Relaxed crystal structures

Mg30CdZnO32 (P4/mmm), relaxed in r2SCANh:
{"group": "P4/mmm", "cell": {"a": 8.432, "c": 8.434}, "sites": [["Mg", "1a", 0, 0, 0], ["Mg", "1c", 0.5, 0.5, 0], ["Mg", "2e", 0, 0.5, 0.5], ["Mg", "2f", 0, 0.5, 0], ["Mg", "4j", 0.2502, 0.2502, 0], ["Mg", "4k", 0.2524, 0.2524, 0.5], ["Mg", "8s", 0.2524, 0, 0.2477], ["Mg", "8t", 0.2503, 0.5, 0.2498], ["Cd", "1b", 0, 0, 0.5], ["Zn", "1d", 0.5, 0.5, 0.5], ["O", "2g", 0, 0, 0.2365], ["O", "2h", 0.5, 0.5, 0.2465], ["O", "4i", 0, 0.5, 0.2479], ["O", "4l", 0.2519, 0, 0], ["O", "4m", 0.2633, 0, 0.5], ["O", "4n", 0.2503, 0.5, 0], ["O", "4o", 0.2493, 0.5, 0.5], ["O", "8r", 0.2499, 0.2499, 0.2505]]}

BaZn2O3 (Immm), relaxed in r2SCANh:
{"group": "Immm", "cell": {"a": 3.524, "b": 4.299, "c": 10.448}, "sites": [["Ba", "2a", 0, 0, 0], ["Zn", "4i", 0, 0, 0.311], ["O", "2c", 0.5, 0.5, 0], ["O", "4j", 0.5, 0, 0.2147]]}

BaZn2O3 (Cmc21), relaxed in r2SCANh:
{"group": "Cmc2_1", "cell": {"a": 10.556, "b": 6.043, "c": 5.576}, "sites": [["Ba", "4a", 0, 0.7091, 0.25], ["Zn", "8b", 0.1787, 0.1696, 0.2601], ["O", "8b", 0.2119, 0.1162, 0.6017], ["O", "4a", 0, 0.264, 0.2354]]}

AgZn2BO4 (I-42m), relaxed in r2SCANh:
{"group": "I-42m", "cell": {"a": 4.746, "c": 7.325}, "sites": [["Ag", "2a", 0, 0, 0], ["Zn", "4d", 0, 0.5, 0.25], ["B", "2b", 0, 0, 0.5], ["O", "8i", 0.1784, 0.1784, 0.3807]]}

Ba2ZnO3 (C2/c), relaxed in r2SCANh:
{"group": "C2/c", "cell": {"a": 5.845, "b": 11.353, "c": 12.56, "beta": 93.28}, "sites": [["Ba", "8f", 0.2337, 0.2052, 0.3474], ["Ba", "8f", 0.241, 0.1038, 0.925], ["Zn", "8f", 0.2299, 0.4984, 0.8361], ["O", "4e", 0, 0.003, 0.25], ["O", "4e", 0, 0.4068, 0.25], ["O", "8f", 0.1813, 0.3299, 0.8669], ["O", "8f", 0.2267, 0.0985, 0.5353]]}

MgZn3O4 (Cm), relaxed in r2SCANh:
{"group": "Cm", "cell": {"a": 11.755, "b": 3.245, "c": 5.6, "beta": 118.47}, "sites": [["Mg", "2a", 0, 0, 0], ["Zn", "2a", 0.2476, 0, 0.9099], ["Zn", "2a", 0.4987, 0, 0.4953], ["Zn", "2a", 0.7482, 0, 0.4148], ["O", "2a", 0.0565, 0, 0.7221], ["O", "2a", 0.3064, 0, 0.3044], ["O", "2a", 0.5569, 0, 0.2203], ["O", "2a", 0.8095, 0, 0.8084]]}

ZnO (P63mc), relaxed in r2SCANh:
{"group": "P6_3mc", "cell": {"a": 3.232, "c": 5.194}, "sites": [["Zn", "2b", "1/3", "2/3", 0], ["O", "2b", "1/3", "2/3", 0.3801]]}

ZnBeO2 (Pna21), relaxed in r2SCANh:
{"group": "Pna2_1", "cell": {"a": 5.038, "b": 5.953, "c": 4.768}, "sites": [["Be", "4a", 0.071, 0.1252, 0], ["Zn", "4a", 0.0907, 0.6229, -0.0035], ["O", "4a", 0.0509, 0.0961, 0.343], ["O", "4a", 0.1102, 0.6532, 0.4092]]}

AgZn2BO4 (Pc), relaxed in r2SCANh:
{"group": "Pn", "cell": {"a": 5.951, "b": 5.54, "c": 5.109, "beta": 88.47}, "sites": [["Ag", "2a", 0.25, 0.3436, 0.98], ["Zn", "2a", 0.759, 0.3257, 0.9586], ["Zn", "2a", 0.5042, 0.8629, -0.0374], ["B", "2a", 0.0067, 0.8339, -0.0366], ["O", "2a", 0.2124, 0.726, 0.8385], ["O", "2a", 0.7984, 0.6788, 0.9188], ["O", "2a", 0.9768, 0.0737, 0.8431], ["O", "2a", 0.0356, 0.848, 0.2469]]}

AgZn2BO4 (Pmn21), no spin, relaxed in r2SCANh:
{"group": "Pmn2_1", "cell": {"a": 6.588, "b": 5.026, "c": 5.042}, "sites": [["Ag", "2a", 0.5, 0.8213, 0.97], ["Zn", "4b", 0.25, 0.3063, 0.9618], ["B", "2a", 0, 0.7951, -0.0354], ["O", "4b", 0.1818, 0.674, 0.8433], ["O", "2a", 0, 0.0896, 0.9213], ["O", "2a", 0, 0.7409, 0.254]]}
